Relaxed structures: MnGa5

In MnGa5, one Ga atom in 20 (9-fold site) was replaced by Zn, Ge or In. All runs used one cell of 24 atoms, in which the atoms and the lattice relaxed.

MnGa5 (I4/mcm), spin-polarized, relaxed in r2SCAN:
{"group": "I4/mcm", "cell": {"a": 6.428, "c": 9.726}, "sites": [["Ga", "4c", 0, 0, 0], ["Ga", "16l", 0.1498, 0.3502, 0.3559], ["Mn", "4a", 0, 0, 0.25]]}

MnGa5 (I4/mcm), spin-polarized, relaxed in PBEsol:
{"group": "I4/mcm", "cell": {"a": 6.295, "c": 9.604}, "sites": [["Ga", "4c", 0, 0, 0], ["Ga", "16l", 0.1559, 0.3441, 0.3547], ["Mn", "4a", 0, 0, 0.25]]}

Zn substituting for Ga (9-fold site) in MnGa5 (I4/mcm), 1 in 20, spin-polarized, relaxed in r2SCAN:
24
Lattice="-6.4195 0.0129 -0.0167 0.0129 -6.4195 -0.0167 0.025 0.025 9.7484" pbc="T T T"
Ga -3.243 -3.205 -0.006
Ga -0.002 -0.039 0.011
Zn -5.443 -2.227 1.319
Ga -4.166 -5.445 1.383
Ga -0.935 -4.151 1.369
Ga -2.242 -0.963 1.4
Mn 0.004 -6.384 2.436
Mn -3.168 -3.212 2.436
Ga -5.435 -4.107 3.431
Ga -0.904 -2.232 3.448
Ga -4.208 -0.991 3.419
Ga -2.25 -5.467 3.461
Ga -6.387 -6.363 4.846
Ga -3.16 -3.184 4.863
Ga -5.431 -4.125 6.243
Ga -2.222 -5.438 6.264
Ga -0.922 -2.228 6.259
Ga -4.162 -0.946 6.25
Mn 0.028 -6.393 7.3
Mn -3.177 -3.189 7.3
Ga -4.143 -5.441 8.326
Ga -2.237 -0.94 8.343
Ga -0.93 -4.146 8.371
Ga -5.437 -2.221 8.359

Zn substituting for Ga (9-fold site) in MnGa5 (I4/mcm), 1 in 20, spin-polarized, relaxed in PBEsol:
24
Lattice="-6.2839 0.01 -0.0134 0.01 -6.2839 -0.0134 0.0199 0.0199 9.6107" pbc="T T T"
Ga -3.17 -3.122 -0.007
Ga -6.269 -0.023 -0.007
Zn -5.349 -2.202 1.281
Ga -4.12 -5.299 1.375
Ga -1.022 -4.169 1.391
Ga -2.162 -0.983 1.388
Mn -0.008 -6.269 2.403
Mn -3.122 -3.155 2.403
Ga -4.186 -1.039 3.318
Ga -2.187 -5.334 3.448
Ga -5.305 -4.075 3.379
Ga -0.938 -2.168 3.393
Ga -6.244 -6.247 4.785
Ga -3.11 -3.107 4.799
Ga -2.107 -5.254 6.217
Ga -5.263 -4.08 6.185
Ga -0.943 -2.126 6.199
Ga -4.082 -0.935 6.184
Mn -6.237 -6.234 7.184
Mn -3.097 -3.1 7.197
Ga -4.08 -5.271 8.199
Ga -5.28 -2.133 8.19
Ga -2.134 -0.943 8.213
Ga -0.926 -4.073 8.251

Ge substituting for Ga (9-fold site) in MnGa5 (I4/mcm), 1 in 20, spin-polarized, relaxed in r2SCAN:
24
Lattice="-6.4173 -0.019 0.0127 -0.019 -6.4173 0.0127 -0.0191 -0.0191 9.7184" pbc="T T T"
Ga -4.18 -5.466 1.429
Ga -0.948 -4.147 1.416
Ga -2.248 -0.962 1.416
Ge -5.466 -2.267 1.505
Mn -3.264 -3.204 2.417
Mn -6.403 -0.064 2.417
Ga -2.224 -5.423 3.44
Ga -5.464 -4.244 3.501
Ga -1.025 -2.246 3.488
Ga -4.132 -0.933 3.51
Ga -3.254 -3.241 4.864
Ga -0.023 -0.036 4.851
Ga -2.295 -5.494 6.242
Ga -5.481 -4.22 6.274
Ga -1.002 -2.262 6.262
Ga -4.188 -0.989 6.275
Mn -3.244 -3.235 7.297
Mn -0.017 -0.026 7.284
Ga -4.204 -5.48 8.343
Ga -1.011 -4.21 8.284
Ga -5.482 -2.283 8.332
Ga -2.262 -0.986 8.33
Ga -0.041 -6.389 9.721
Ga -3.19 -3.241 9.721

Ge substituting for Ga (9-fold site) in MnGa5 (I4/mcm), 1 in 20, spin-polarized, relaxed in PBEsol:
24
Lattice="-6.2977 -0.0108 0.0075 -0.0108 -6.2977 0.0075 -0.0111 -0.0111 9.6107" pbc="T T T"
Ga -0.02 -6.263 0.009
Ga -3.119 -3.164 0.009
Ga -4.118 -5.324 1.403
Ga -0.936 -4.079 1.392
Ga -2.17 -0.964 1.395
Ge -5.328 -2.184 1.482
Mn -3.173 -3.123 2.403
Mn -6.267 -0.03 2.403
Ga -2.141 -5.284 3.375
Ga -5.309 -4.177 3.431
Ga -1.023 -2.155 3.424
Ga -4.088 -0.945 3.453
Ga -3.18 -3.168 4.815
Ga -0.014 -0.025 4.808
Ga -2.215 -5.359 6.182
Ga -5.357 -4.154 6.202
Ga -1 -2.203 6.194
Ga -4.155 -1.011 6.219
Mn -3.184 -3.176 7.22
Mn -0.021 -0.03 7.212
Ga -4.172 -5.324 8.217
Ga -1.024 -4.168 8.183
Ga -5.333 -2.19 8.243
Ga -2.17 -1.018 8.209

In substituting for Ga (9-fold site) in MnGa5 (I4/mcm), 1 in 20, spin-polarized, relaxed in r2SCAN:
24
Lattice="-6.4779 0.0231 0.0333 0.0231 -6.4779 0.0333 -0.0481 -0.0481 9.7684" pbc="T T T"
Ga -0.017 -6.356 0.033
Ga -3.105 -3.267 0.033
In -5.612 -2.362 1.215
Ga -4.219 -5.524 1.495
Ga -2.296 -0.992 1.462
Ga -1.115 -4.366 1.551
Mn -3.251 -3.276 2.499
Mn -0.048 -0.024 2.466
Ga -0.992 -2.311 3.53
Ga -4.271 -1.021 3.485
Ga -2.326 -5.576 3.604
Ga -5.538 -4.22 3.563
Ga -3.252 -3.255 4.929
Ga -0.028 -0.025 4.896
Ga -5.484 -4.216 6.348
Ga -0.989 -2.257 6.314
Ga -4.173 -0.922 6.261
Ga -2.248 -5.498 6.361
Mn -6.467 -6.435 7.4
Mn -3.207 -3.24 7.366
Ga -5.447 -2.197 8.21
Ga -4.201 -5.521 8.425
Ga -0.927 -4.178 8.382
Ga -2.293 -0.973 8.391

In substituting for Ga (9-fold site) in MnGa5 (I4/mcm), 1 in 20, spin-polarized, relaxed in PBEsol:
24
Lattice="-6.3442 -0.0013 0.0866 -0.0013 -6.3442 0.0866 -0.1287 -0.1287 9.6294" pbc="T T T"
In -5.604 -2.432 1.221
Ga -2.268 -1.052 1.488
Ga -4.225 -5.441 1.575
Ga -1.228 -4.4 1.633
Mn -0.108 -0.096 2.422
Mn -3.269 -3.28 2.509
Ga -4.316 -1.144 3.418
Ga -1.078 -2.27 3.504
Ga -5.443 -4.25 3.59
Ga -2.338 -5.51 3.66
Ga -3.236 -3.228 4.913
Ga -6.401 -6.408 5
Ga -4.119 -0.947 6.177
Ga -1.047 -2.188 6.269
Ga -2.193 -5.365 6.374
Ga -5.361 -4.219 6.355
Mn -3.161 -3.203 7.314
Mn -6.376 -6.334 7.4
Ga -5.302 -2.131 8.119
Ga -0.951 -4.123 8.338
Ga -2.252 -1.025 8.281
Ga -4.198 -5.425 8.367
Ga -0.143 -6.377 9.71
Ga -3.206 -3.315 9.71
